Relaxed point defects in Sc3Ga5O12 (Ia-3d)

Each is one defect in a periodic cell, named by the atoms that it adds and removes. Nearby atoms may have rearranged, and its site needn't be the most stable one. Unless it was free, the lattice is the bulk crystal's, which may come from another functional.

Pd in place of one Sc atom (Ga20O48PdSc11, charge -3), loosely relaxed in r2SCAN:
80
Lattice="5.9749 5.9749 -5.9749 5.9749 5.9749 5.9749 5.9749 -5.9749 -5.9749" pbc="T T T"
O 11.029 0.985 -10.585
Ga 10.705 0.007 -8.972
O 13.1 2.331 -8.758
O 9.348 1.181 -8.312
Ga 11.965 2.968 -7.492
O 8.293 3.231 -7.136
O 7.871 -0.246 -6.709
O 6.737 -4.153 -6.347
O 11.21 1.829 -6.262
O 12.673 4.15 -6.274
Ga 9.109 -1.475 -6.068
Ga 6.006 0.01 -5.984
Sc 8.972 1.503 -5.962
Ga 8.982 4.487 -6.001
Sc 14.942 4.485 -6.008
Ga 11.92 -0.014 -5.945
O 6.692 1.842 -5.684
O 7.742 5.687 -5.506
O 13.851 6.243 -5.25
O 10.097 -0.26 -5.102
O 8.241 -2.617 -4.842
O 14.262 2.751 -4.821
O 9.686 3.33 -4.768
Sc 6.007 -2.958 -4.525
Ga 5.994 3.029 -4.464
Sc 11.938 3.025 -4.48
O 6.272 -0.657 -4.167
O 11.675 5.285 -4.173
O 12.221 0.762 -4.144
O 9.451 7.242 -3.87
O 8.651 1.232 -3.696
O 15.32 4.805 -3.651
O 4.825 2.273 -3.278
O 7.136 3.671 -3.207
O 13.141 8.219 -3.241
Ga 3.019 -2.985 -2.984
Sc 4.47 0.006 -2.991
Ga 7.492 0.011 -2.992
Sc 10.453 0.001 -2.998
Ga 3.02 3.002 -2.999
Pd 7.124 6.015 -3.031
Ga 10.413 5.98 -2.993
Sc 13.567 5.98 -2.998
Ga 8.965 3.025 -2.921
O 4.823 -2.255 -2.705
O 10.802 2.283 -2.702
O 13.139 3.747 -2.744
O 2.705 1.172 -2.371
O 8.644 -1.224 -2.304
O 9.475 4.704 -2.112
O 6.278 0.68 -1.814
O 11.665 6.689 -1.809
Sc 6.019 2.973 -1.461
Ga 11.985 3.031 -1.528
Sc 11.932 8.929 -1.505
O 5.115 4.999 -1.414
O 9.675 8.636 -1.216
O 8.254 2.62 -1.141
O 3.549 3.086 -1.144
O 10.087 0.261 -0.908
O 4.195 -0.284 -0.72
O 7.743 6.271 -0.506
O 11.381 4.161 -0.252
Ga 11.913 0.023 -0.055
Sc 8.886 4.517 -0.052
Ga 6.01 0.011 0.002
Sc 2.907 1.472 0.029
Ga 8.972 7.471 0.014
Ga 9.141 1.484 0.101
O 5.392 1.832 0.244
O 11.208 10.133 0.273
O 6.749 4.163 0.361
O 10.162 6.27 0.708
O 9.523 2.926 1.136
Ga 6.015 2.959 1.515
O 8.684 4.825 2.378
O 4.82 3.694 2.685
Ga 2.988 2.957 2.91
Ga 7.443 5.985 2.984
O 6.24 5.22 4.121

Pd in place of one Sc atom (Ga20O48PdSc11, charge -2, atomic moments summing to 1 μB), relaxed in r2SCAN:
80
Lattice="5.9749 5.9749 -5.9749 5.9749 5.9749 5.9749 5.9749 -5.9749 -5.9749" pbc="T T T"
O 11.314 0.922 -10.367
Ga 10.573 0.009 -8.969
O 13.149 2.308 -8.715
O 9.292 1.187 -8.275
Ga 11.974 2.967 -7.491
O 8.269 3.271 -7.135
O 7.821 -0.249 -6.714
O 6.748 -4.164 -6.346
O 11.213 1.812 -6.283
O 12.653 4.149 -6.267
Ga 8.985 -1.478 -6.003
Sc 8.972 1.508 -5.993
Ga 8.938 4.504 -5.958
Sc 14.944 4.48 -5.973
O 6.678 1.84 -5.697
O 7.738 5.709 -5.32
O 10.112 -0.283 -5.188
O 13.799 6.236 -5.249
O 8.195 -2.629 -4.805
O 14.243 2.718 -4.828
O 9.692 3.309 -4.789
Sc 6.005 -2.984 -4.5
Ga 5.998 3.024 -4.474
Sc 11.941 3.015 -4.492
O 6.254 -0.637 -4.17
O 12.24 0.735 -4.173
O 11.647 5.282 -4.174
O 9.542 7.32 -3.898
O 8.668 1.202 -3.707
O 15.267 4.803 -3.684
O 4.824 2.291 -3.274
O 7.175 3.677 -3.25
O 13.116 8.232 -3.248
Ga 3.001 -2.986 -2.988
Sc 4.48 0.009 -2.996
Ga 7.484 0.007 -2.995
Sc 10.451 0.006 -2.996
Ga 3.002 3 -2.998
Ga 8.98 3.005 -2.957
Pd 7.406 5.98 -2.997
Ga 10.383 5.983 -2.997
Sc 13.47 5.981 -2.994
O 4.824 -2.276 -2.716
O 10.8 2.236 -2.706
O 13.117 3.732 -2.739
O 2.711 1.178 -2.352
O 8.664 -1.19 -2.28
O 9.541 4.646 -2.096
O 6.254 0.653 -1.82
O 11.644 6.683 -1.816
O 5.346 5.068 -1.601
Sc 6.008 2.999 -1.488
Ga 11.956 3.014 -1.52
Sc 11.94 8.949 -1.495
O 8.2 2.643 -1.183
O 9.691 8.654 -1.202
O 3.58 3.181 -1.139
O 10.111 0.298 -0.806
O 4.143 -0.269 -0.7
O 7.739 6.254 -0.668
O 11.37 4.135 -0.221
Ga 5.973 0.004 0
Ga 11.927 0.035 -0.024
Sc 2.939 1.497 0.008
Ga 8.988 1.491 0.018
Sc 8.914 4.491 -0.025
Ga 5.954 5.954 0.008
Ga 11.944 5.986 -0.014
Ga 8.937 7.461 -0.032
O 5.399 1.854 0.206
O 11.21 10.153 0.295
O 6.749 4.178 0.356
O 10.117 6.259 0.688
O 9.554 2.81 1.128
Ga 5.983 2.975 1.506
O 8.687 4.811 2.339
O 4.824 3.755 2.689
Ga 3.003 2.982 2.943
Ga 7.455 5.982 2.98
O 6.267 5.251 4.159

Pd in place of one Sc atom (Ga20O48PdSc11, atomic moments summing to 1 μB), loosely relaxed in r2SCAN:
80
Lattice="5.9749 5.9749 -5.9749 5.9749 5.9749 5.9749 5.9749 -5.9749 -5.9749" pbc="T T T"
O 11.841 0.597 -9.973
Ga 9.005 2.963 -8.954
Ga 10.501 -0.08 -8.915
O 13.125 2.566 -8.734
O 9.299 1.155 -8.282
Ga 11.947 3.024 -7.455
O 8.273 3.26 -7.14
O 7.799 -0.283 -6.747
O 11.229 1.806 -6.299
O 6.683 -4.173 -6.192
O 12.672 4.177 -6.23
Ga 9.025 -1.47 -6.062
Ga 11.924 -0.021 -6.002
Sc 8.962 1.482 -5.966
Ga 9.038 4.456 -5.995
Sc 14.94 4.48 -5.959
Ga 5.999 5.949 -5.938
O 6.694 1.795 -5.693
O 13.79 6.286 -5.259
O 10.116 -0.275 -5.203
O 7.814 5.607 -5.248
O 14.211 2.657 -4.853
O 8.26 -2.607 -4.843
O 9.716 3.273 -4.785
Ga 5.959 2.937 -4.475
Sc 11.965 2.976 -4.481
Sc 6.045 -2.889 -4.443
O 6.232 -0.688 -4.197
O 12.254 0.711 -4.196
O 11.685 5.283 -4.158
O 9.328 7.272 -3.801
O 8.644 1.199 -3.728
O 15.236 4.77 -3.729
O 4.776 2.222 -3.287
O 13.162 8.235 -3.27
O 7.108 3.603 -3.209
Pd 7.599 5.781 -3.142
Ga 8.978 -2.909 -3.025
Sc 4.459 0.004 -2.955
Ga 7.458 0.002 -3.015
Sc 10.461 0.012 -2.99
Ga 8.973 2.96 -2.98
Sc 13.475 5.992 -2.995
Ga 10.475 6.069 -3.049
O 10.78 2.235 -2.677
O 13.118 3.652 -2.723
O 4.767 -2.189 -2.63
O 9.241 4.862 -2.388
O 8.724 -1.092 -2.276
O 2.678 1.117 -2.312
O 6.27 0.703 -1.817
O 11.651 6.736 -1.829
O 5.336 5.016 -1.591
Sc 5.919 2.98 -1.464
Ga 11.969 2.952 -1.478
Sc 11.956 8.974 -1.487
O 3.598 3.147 -1.182
O 9.668 8.698 -1.21
O 8.342 2.728 -1.145
O 7.698 6.257 -0.886
O 4.168 -0.238 -0.685
O 10.184 0.272 -0.636
O 11.209 4.189 -0.368
Ga 8.895 7.45 -0.125
Ga 6.004 0.022 0.004
Sc 2.969 1.531 0.025
Ga 9.018 1.504 0.03
Ga 11.924 5.98 -0.045
Sc 8.954 4.47 0.052
O 5.318 1.85 0.286
O 6.774 4.179 0.332
O 11.258 10.109 0.302
O 10.067 6.259 0.631
O 9.799 2.659 1.217
Ga 6.026 3.005 1.51
O 8.674 4.759 2.235
O 4.846 3.738 2.7
Ga 7.458 5.926 2.946
Ga 8.94 8.906 2.941
O 6.289 5.261 4.182

Pd in place of one Sc atom (Ga20O48PdSc11, charge +2, atomic moments summing to 0.9 μB), loosely relaxed in r2SCAN:
80
Lattice="5.9749 5.9749 -5.9749 5.9749 5.9749 5.9749 5.9749 -5.9749 -5.9749" pbc="T T T"
O 11.799 0.849 -9.965
Ga 10.483 -0.001 -8.965
Ga 8.979 2.994 -8.899
O 13.131 2.629 -8.719
O 9.276 1.16 -8.235
Ga 11.911 3.045 -7.434
O 8.272 3.293 -7.091
O 7.765 -0.301 -6.735
O 11.198 1.817 -6.302
O 6.745 -4.211 -6.221
O 12.64 4.182 -6.21
Ga 8.982 -1.469 -6.048
Ga 11.96 0.021 -6.019
Sc 8.955 1.493 -5.992
Sc 14.931 4.481 -5.965
Ga 8.955 4.47 -5.861
Ga 5.984 5.953 -5.937
Ga 11.921 5.982 -5.931
O 6.666 1.791 -5.746
O 10.173 -0.285 -5.347
O 13.739 6.275 -5.221
O 7.618 5.435 -4.997
O 8.329 -2.679 -4.856
O 14.246 2.681 -4.865
O 9.719 3.263 -4.734
Sc 5.996 -2.905 -4.473
Ga 5.937 2.929 -4.522
Sc 11.955 2.973 -4.476
O 6.231 -0.684 -4.195
O 12.272 0.711 -4.204
O 11.627 5.248 -4.13
O 8.696 1.114 -3.737
O 15.251 4.814 -3.721
O 9.099 7.082 -3.714
O 4.767 2.184 -3.331
O 13.145 8.287 -3.26
O 7.155 3.342 -3.236
Ga 9 -2.91 -3.027
Sc 4.455 0 -2.992
Ga 7.443 -0.001 -2.99
Sc 10.462 -0.001 -2.992
Ga 9 2.907 -2.954
Pd 7.507 5.972 -2.99
Ga 10.416 5.974 -2.991
Sc 13.431 5.974 -2.991
O 10.799 2.219 -2.664
O 13.145 3.661 -2.72
O 4.768 -2.185 -2.65
O 2.687 1.186 -2.268
O 9.101 4.865 -2.267
O 8.695 -1.118 -2.243
O 5.823 5.124 -1.99
O 11.628 6.7 -1.851
O 6.23 0.682 -1.787
Sc 5.996 2.904 -1.507
Ga 12.008 2.927 -1.483
Sc 11.955 8.976 -1.505
O 3.769 3.304 -1.241
O 9.719 8.684 -1.247
O 8.329 2.678 -1.124
O 7.621 6.511 -0.982
O 4.066 -0.232 -0.605
O 10.172 0.283 -0.633
O 11.225 4.138 -0.346
Sc 3.026 1.59 -0.109
Ga 11.921 5.967 -0.05
Ga 8.955 7.479 -0.119
Ga 8.982 1.468 0.068
Sc 8.999 4.385 0.102
O 6.745 4.21 0.24
O 5.249 1.836 0.34
O 11.197 10.131 0.321
O 10.042 6.206 0.601
O 9.744 2.671 1.234
Ga 6.034 3.046 1.477
O 8.661 4.788 2.261
O 4.824 3.753 2.658
Ga 8.979 8.955 2.917
Ga 7.465 5.974 2.985
O 6.297 5.262 4.198

Hg in place of one Ga atom (Ga19HgO48Sc12, charge -1), relaxed in r2SCAN:
80
Lattice="5.9749 5.9749 -5.9749 5.9749 5.9749 5.9749 5.9749 -5.9749 -5.9749" pbc="T T T"
O 11.644 0.698 -10.156
Ga 10.457 -0.001 -8.964
O 13.06 2.293 -8.684
O 9.271 1.193 -8.264
Ga 11.906 2.986 -7.475
O 8.249 3.259 -7.163
O 7.852 -0.277 -6.67
O 12.744 4.151 -6.368
O 6.689 -4.175 -6.249
O 11.2 1.844 -6.24
Ga 9.005 -1.488 -5.976
Ga 6.021 0.022 -5.952
Ga 11.946 0.024 -5.968
Sc 8.955 1.495 -5.959
Ga 8.966 4.458 -5.98
Sc 14.929 4.48 -5.992
O 6.768 1.824 -5.584
O 7.748 5.611 -5.287
O 13.828 6.254 -5.282
O 10.164 -0.287 -5.233
O 8.167 -2.592 -4.811
O 14.224 2.714 -4.787
O 9.666 3.298 -4.759
Sc 5.983 -2.972 -4.483
Ga 5.933 2.989 -4.476
Sc 11.986 3.009 -4.472
O 11.922 5.102 -4.264
O 6.246 -0.701 -4.149
O 12.243 0.731 -4.149
O 8.988 7.25 -3.86
O 8.692 1.162 -3.693
O 15.245 4.781 -3.687
O 13.164 8.27 -3.35
O 4.775 2.246 -3.275
O 7.088 3.684 -3.265
Ga 8.914 -2.962 -3.011
Sc 4.47 -0.001 -2.988
Ga 7.47 0.002 -2.989
Sc 10.469 0 -2.988
Ga 2.991 2.979 -2.963
Ga 8.918 2.966 -2.966
Sc 7.45 5.974 -2.986
Hg 10.458 5.983 -3.002
Sc 13.464 5.974 -2.986
O 4.774 -2.245 -2.701
O 10.766 2.29 -2.678
O 13.166 3.678 -2.623
O 8.691 -1.159 -2.284
O 2.695 1.161 -2.258
O 9 4.704 -2.118
O 6.249 0.705 -1.827
O 5.667 5.274 -1.795
O 11.915 6.844 -1.712
Sc 5.983 2.971 -1.492
Ga 11.948 2.984 -1.471
Sc 11.985 8.937 -1.503
O 8.171 2.597 -1.165
O 9.662 8.652 -1.218
O 3.737 3.251 -1.143
O 4.174 -0.311 -0.698
O 10.165 0.287 -0.743
O 7.746 6.336 -0.692
O 11.249 4.203 -0.309
Ga 6.023 -0.023 -0.026
Sc 2.952 1.483 0.021
Ga 9.007 1.489 -0.001
Sc 8.929 4.491 -0.026
Ga 8.964 7.49 0.001
Ga 11.948 11.923 -0.009
O 5.273 1.769 0.31
O 6.689 4.174 0.273
O 11.2 10.104 0.265
O 10.146 6.285 0.696
O 9.712 2.722 1.142
Ga 5.972 2.99 1.471
O 8.669 4.813 2.256
O 4.789 3.683 2.676
Ga 8.965 2.994 2.961
Ga 7.469 5.974 2.987
O 6.268 5.243 4.147

Hg in place of one Ga atom (Ga19HgO48Sc12, charge +1, atomic moments summing to 1.8 μB), relaxed in r2SCAN:
80
Lattice="5.9749 5.9749 -5.9749 5.9749 5.9749 5.9749 5.9749 -5.9749 -5.9749" pbc="T T T"
O 11.7 0.83 -9.976
Ga 10.444 -0.005 -8.909
O 13.147 2.281 -8.64
O 9.238 1.18 -8.229
Ga 11.944 2.982 -7.465
O 8.234 3.301 -7.147
O 7.783 -0.299 -6.704
O 11.222 1.804 -6.278
O 12.658 4.156 -6.26
O 6.803 -4.001 -6.229
Ga 8.958 -1.489 -5.981
Ga 5.976 0 -5.976
Sc 8.957 1.494 -5.984
Sc 14.849 4.445 -5.994
Ga 9.018 4.468 -5.982
O 6.711 1.798 -5.694
O 10.135 -0.285 -5.267
O 13.75 6.256 -5.241
O 7.949 5.723 -5.15
O 8.253 -2.663 -4.781
O 14.215 2.691 -4.801
O 9.701 3.264 -4.796
Ga 5.982 2.933 -4.469
Sc 11.942 2.981 -4.484
Sc 5.998 -2.898 -4.446
O 6.262 -0.707 -4.16
O 12.234 0.739 -4.178
O 11.651 5.251 -4.171
O 8.667 1.176 -3.716
O 15.254 4.804 -3.719
O 9.285 7.17 -3.698
O 4.797 2.251 -3.264
O 7.147 3.718 -3.304
O 13.125 8.239 -3.286
Sc 10.42 -0.019 -3.08
Sc 4.485 0.008 -2.984
Ga 7.467 0.006 -2.984
Ga 2.989 2.987 -2.989
Ga 8.964 2.989 -2.99
Ga 10.461 5.97 -2.995
Sc 13.443 5.966 -2.995
Sc 7.508 5.994 -2.898
O 4.801 -2.264 -2.693
O 10.781 2.259 -2.675
O 13.131 3.724 -2.714
O 8.642 -1.193 -2.28
O 2.674 1.171 -2.259
O 9.261 4.8 -2.263
O 6.278 0.725 -1.807
O 5.693 5.237 -1.8
O 11.666 6.682 -1.818
Sc 5.987 2.993 -1.494
Ga 11.946 3.043 -1.51
Sc 11.933 8.873 -1.531
O 8.227 2.711 -1.183
O 3.712 3.284 -1.177
O 9.672 8.639 -1.196
O 9.979 0.252 -0.829
O 4.178 -0.282 -0.738
O 7.792 6.261 -0.712
O 11.216 4.177 -0.285
Hg 0.001 0 -0.002
Ga 5.977 0 -0.002
Sc 3.08 1.529 0.015
Ga 8.908 1.507 0.002
Sc 8.971 4.481 0.007
Ga 5.976 5.975 -0.002
Ga 8.968 7.464 0.003
O 5.269 1.818 0.282
O 6.704 4.171 0.3
O 11.124 9.977 0.25
O 10.144 6.274 0.725
O 9.69 2.675 1.167
Ga 5.982 2.994 1.487
O 8.689 4.795 2.251
O 4.78 3.695 2.662
Ga 7.484 5.981 2.93
Ga 2.989 2.988 2.986
Ga 8.963 2.987 2.985
O 6.227 5.147 3.998

Hg in place of one Ga atom (Ga19HgO48Sc12, charge +3), loosely relaxed in r2SCAN:
80
Lattice="5.9749 5.9749 -5.9749 5.9749 5.9749 5.9749 5.9749 -5.9749 -5.9749" pbc="T T T"
O 11.724 0.763 -10.043
Ga 10.441 -0.026 -8.917
O 13.129 2.265 -8.667
O 9.267 1.186 -8.244
Ga 11.941 2.973 -7.464
O 8.222 3.301 -7.157
O 7.792 -0.278 -6.713
O 11.225 1.808 -6.263
O 12.666 4.157 -6.272
O 6.737 -4.069 -6.219
Ga 8.955 -1.482 -5.995
Ga 5.983 -0.002 -5.981
Sc 8.973 1.493 -5.995
Sc 14.803 4.431 -5.964
Ga 9.024 4.46 -6.003
Hg 5.984 5.967 -5.979
O 6.695 1.804 -5.706
O 10.139 -0.29 -5.272
O 13.764 6.252 -5.264
O 7.895 5.738 -5.215
O 8.243 -2.684 -4.813
O 14.207 2.683 -4.802
O 9.699 3.285 -4.795
Ga 6.009 2.934 -4.462
Sc 11.946 2.988 -4.493
Sc 5.966 -2.841 -4.434
O 6.277 -0.707 -4.162
O 12.234 0.722 -4.172
O 11.679 5.246 -4.174
O 8.664 1.181 -3.732
O 15.255 4.796 -3.743
O 9.276 7.147 -3.723
O 4.798 2.26 -3.29
O 7.163 3.734 -3.303
O 13.136 8.23 -3.294
Sc 10.414 0.022 -3.138
Ga 2.996 -2.986 -2.991
Sc 4.491 0.018 -2.992
Ga 7.467 0.017 -2.976
Ga 2.995 2.988 -2.994
Ga 8.97 2.989 -2.992
Ga 10.474 5.961 -3.01
Sc 13.447 5.961 -2.992
Sc 7.524 5.953 -2.853
O 4.805 -2.248 -2.687
O 10.775 2.237 -2.681
O 13.141 3.712 -2.697
O 8.669 -1.167 -2.265
O 9.275 4.799 -2.257
O 2.683 1.18 -2.242
O 6.264 0.732 -1.813
O 5.707 5.258 -1.812
O 11.665 6.681 -1.823
Sc 5.996 2.99 -1.493
Ga 11.931 3.037 -1.523
Sc 11.975 8.82 -1.547
O 8.246 2.692 -1.188
O 3.733 3.295 -1.185
O 9.696 8.661 -1.174
O 10.047 0.238 -0.763
O 4.178 -0.272 -0.718
O 7.802 6.269 -0.716
O 11.243 4.169 -0.282
Ga 5.985 0.003 -0.006
Sc 3.141 1.548 -0.019
Ga 8.921 1.519 0.022
Sc 8.966 4.487 0.009
Ga 5.984 5.978 -0.004
Ga 8.986 7.459 0.011
O 11.203 10.041 0.236
O 5.279 1.824 0.286
O 6.717 4.172 0.278
O 10.149 6.253 0.725
O 9.721 2.679 1.176
Ga 6.001 3.007 1.48
O 8.675 4.792 2.261
O 4.812 3.716 2.68
Ga 7.498 6.001 2.932
Ga 2.997 2.988 2.981
O 6.215 5.21 4.058

Hg in place of one Ga atom (Ga19HgO48Sc12, atomic moments summing to 0.9 μB), loosely relaxed in r2SCAN:
80
Lattice="5.9749 5.9749 -5.9749 5.9749 5.9749 5.9749 5.9749 -5.9749 -5.9749" pbc="T T T"
O 11.693 0.842 -9.972
Ga 10.451 0.002 -8.909
O 13.155 2.264 -8.642
O 9.231 1.179 -8.228
Ga 11.957 2.983 -7.477
O 8.252 3.308 -7.144
O 7.782 -0.307 -6.694
O 11.233 1.803 -6.294
O 12.661 4.162 -6.27
O 6.813 -4.014 -6.238
Ga 8.964 -1.502 -5.985
Sc 8.96 1.49 -5.986
Ga 9.035 4.469 -5.96
Sc 14.859 4.483 -6.047
O 6.708 1.806 -5.702
O 10.13 -0.282 -5.277
O 13.729 6.273 -5.21
O 8.07 5.716 -5.065
O 8.247 -2.674 -4.789
O 14.21 2.699 -4.801
O 9.715 3.228 -4.803
Sc 6.002 -2.928 -4.454
Ga 5.968 2.943 -4.482
Sc 11.945 2.971 -4.484
O 6.247 -0.701 -4.165
O 12.229 0.744 -4.179
O 11.637 5.235 -4.179
O 8.661 1.173 -3.715
O 15.251 4.81 -3.702
O 9.337 7.213 -3.662
O 4.796 2.247 -3.27
O 7.142 3.703 -3.311
O 13.115 8.254 -3.275
Sc 4.477 0.008 -2.984
Ga 7.456 0.006 -2.993
Sc 10.406 -0.028 -3.034
Ga 8.961 2.987 -2.992
Sc 7.523 5.999 -2.951
Ga 10.469 5.967 -2.99
Sc 13.448 5.962 -3
O 4.807 -2.277 -2.708
O 10.782 2.273 -2.676
O 13.129 3.726 -2.712
O 8.585 -1.243 -2.32
O 2.674 1.165 -2.273
O 9.264 4.799 -2.269
O 6.289 0.738 -1.803
O 5.701 5.232 -1.805
O 11.679 6.675 -1.819
Sc 5.981 3.001 -1.501
Ga 11.952 3.034 -1.503
Sc 11.931 8.902 -1.527
O 8.206 2.745 -1.183
O 3.717 3.277 -1.182
O 9.679 8.645 -1.196
O 9.846 0.262 -0.927
O 4.196 -0.3 -0.771
O 7.797 6.258 -0.707
O 11.212 4.171 -0.283
Ga 5.974 -0.001 -0.004
Hg 11.945 -0.001 -0.004
Ga 8.885 1.506 -0.023
Sc 8.965 4.483 0.003
Ga 5.976 5.976 -0.005
Ga 11.95 5.974 -0.004
Ga 8.963 7.477 0.002
Sc 3.065 1.489 0.057
O 5.265 1.813 0.286
O 6.692 4.174 0.31
O 11.104 9.991 0.256
O 10.143 6.281 0.714
O 9.67 2.667 1.159
Ga 5.968 2.993 1.491
O 8.693 4.797 2.246
O 4.768 3.712 2.655
Ga 7.474 5.974 2.931
Ga 2.989 2.986 2.983
Ga 8.961 2.987 2.983
Ga 8.964 8.962 2.984
O 6.23 5.134 3.99

Hg in place of one Ga atom (Ga19HgO48Sc12, charge +2, atomic moments summing to 0.9 μB), relaxed in r2SCAN:
80
Lattice="5.9749 5.9749 -5.9749 5.9749 5.9749 5.9749 5.9749 -5.9749 -5.9749" pbc="T T T"
O 11.709 0.847 -9.928
Ga 10.436 -0.007 -8.896
O 13.161 2.3 -8.619
O 9.232 1.181 -8.226
Ga 11.938 2.981 -7.454
O 8.221 3.298 -7.154
O 7.782 -0.289 -6.701
O 11.207 1.807 -6.27
O 12.656 4.159 -6.256
O 6.727 -4.071 -6.217
Ga 8.948 -1.49 -5.982
Ga 5.976 0 -5.976
Sc 8.956 1.493 -5.988
Sc 14.815 4.437 -5.97
Ga 9.002 4.464 -5.997
O 6.691 1.807 -5.705
O 10.134 -0.296 -5.265
O 13.764 6.249 -5.268
O 7.865 5.725 -5.207
O 8.229 -2.69 -4.806
O 14.213 2.694 -4.804
O 9.689 3.29 -4.792
Ga 6.003 2.941 -4.465
Sc 11.939 2.983 -4.484
Sc 5.972 -2.883 -4.422
O 6.268 -0.706 -4.156
O 12.241 0.743 -4.19
O 11.671 5.254 -4.167
O 8.661 1.181 -3.731
O 15.256 4.802 -3.726
O 9.257 7.137 -3.72
O 4.795 2.265 -3.284
O 7.153 3.732 -3.295
O 13.128 8.231 -3.298
Sc 10.431 -0.014 -3.124
Ga 2.989 -2.988 -2.989
Sc 4.489 0.011 -2.995
Ga 7.469 0.015 -2.977
Ga 2.989 2.988 -2.989
Ga 8.963 2.988 -2.989
Ga 10.459 5.96 -3.002
Sc 13.439 5.965 -2.983
Sc 7.497 5.99 -2.854
O 4.799 -2.256 -2.68
O 10.774 2.244 -2.684
O 13.132 3.71 -2.695
O 8.67 -1.162 -2.259
O 2.671 1.174 -2.252
O 9.266 4.795 -2.246
O 6.258 0.722 -1.812
O 5.686 5.233 -1.788
O 11.659 6.681 -1.822
Sc 11.955 8.859 -1.556
Sc 5.988 2.993 -1.494
Ga 11.925 3.034 -1.514
O 8.239 2.686 -1.186
O 3.715 3.282 -1.175
O 9.698 8.665 -1.172
O 10.062 0.251 -0.772
O 4.164 -0.274 -0.71
O 7.793 6.271 -0.713
O 11.236 4.168 -0.274
Hg 0.002 0 -0.001
Ga 5.977 0 -0.002
Sc 3.113 1.539 -0.009
Ga 8.926 1.512 0.019
Sc 8.97 4.483 0.01
Ga 5.976 5.975 -0.001
Ga 8.979 7.465 0.004
O 11.2 10.046 0.238
O 5.272 1.816 0.277
O 6.719 4.169 0.292
O 10.145 6.265 0.723
O 9.707 2.677 1.176
Ga 5.99 2.994 1.475
O 8.696 4.793 2.248
O 4.767 3.675 2.641
Ga 7.491 5.982 2.917
Ga 2.989 2.988 2.986
O 6.218 5.128 3.95

Co in place of one Ga atom (CoGa19O48Sc12), relaxed in r2SCAN:
80
Lattice="5.9749 5.9749 -5.9749 5.9749 5.9749 5.9749 5.9749 -5.9749 -5.9749" pbc="T T T"
O 11.668 0.703 -10.185
Ga 10.462 -0.002 -8.997
O 13.114 2.266 -8.679
O 9.271 1.176 -8.261
Ga 11.946 2.991 -7.467
O 8.239 3.269 -7.153
O 7.797 -0.273 -6.692
O 6.675 -4.207 -6.259
O 11.235 1.82 -6.252
O 12.669 4.164 -6.267
Ga 8.966 -1.491 -5.981
Ga 5.976 0 -5.976
Sc 8.971 1.496 -5.967
Ga 8.931 4.486 -5.979
Sc 14.958 4.489 -5.969
O 6.676 1.827 -5.685
O 10.141 -0.291 -5.26
O 7.743 5.694 -5.277
O 13.778 6.266 -5.276
O 8.241 -2.701 -4.813
O 14.215 2.693 -4.799
O 9.668 3.296 -4.8
Sc 5.973 -3.011 -4.491
Ga 5.978 3.02 -4.487
Sc 11.961 2.995 -4.482
O 6.267 -0.714 -4.166
O 11.677 5.26 -4.158
O 12.242 0.702 -4.149
O 8.671 1.177 -3.712
O 15.222 4.798 -3.714
O 9.249 7.139 -3.711
O 4.8 2.282 -3.297
O 7.152 3.711 -3.271
O 13.127 8.24 -3.283
Sc 4.482 -0.011 -2.998
Ga 7.467 0.005 -2.992
Sc 10.465 0.007 -2.97
Ga 2.989 2.987 -2.989
Ga 8.964 2.988 -2.989
Sc 7.463 5.968 -3.005
Ga 10.461 5.972 -2.987
Sc 13.446 5.983 -2.98
O 4.798 -2.263 -2.696
O 10.776 2.265 -2.708
O 13.128 3.694 -2.681
O 8.679 -1.163 -2.266
O 2.707 1.177 -2.264
O 9.256 4.799 -2.266
O 6.251 0.716 -1.82
O 5.685 5.275 -1.83
O 11.66 6.69 -1.812
Sc 5.968 2.978 -1.497
Ga 11.949 2.957 -1.491
Sc 11.959 8.983 -1.488
O 8.259 2.679 -1.178
O 3.713 3.281 -1.179
O 9.685 8.678 -1.165
O 4.149 -0.291 -0.701
O 10.184 0.283 -0.703
O 7.786 6.267 -0.721
O 11.25 4.148 -0.293
Co 0.002 0 -0.002
Ga 5.977 0 -0.001
Sc 2.971 1.485 -0.009
Ga 8.995 1.489 0
Sc 8.958 4.479 -0.009
Ga 5.976 5.975 -0.002
Ga 8.96 7.466 0.002
O 5.259 1.811 0.29
O 6.691 4.156 0.273
O 11.251 10.182 0.28
O 10.13 6.248 0.713
O 9.687 2.707 1.174
Ga 5.98 2.986 1.489
O 8.656 4.799 2.281
O 4.812 3.711 2.701
Ga 2.989 2.988 2.986
Ga 8.963 2.987 2.985
Ga 7.465 5.978 3.017
O 6.259 5.274 4.206
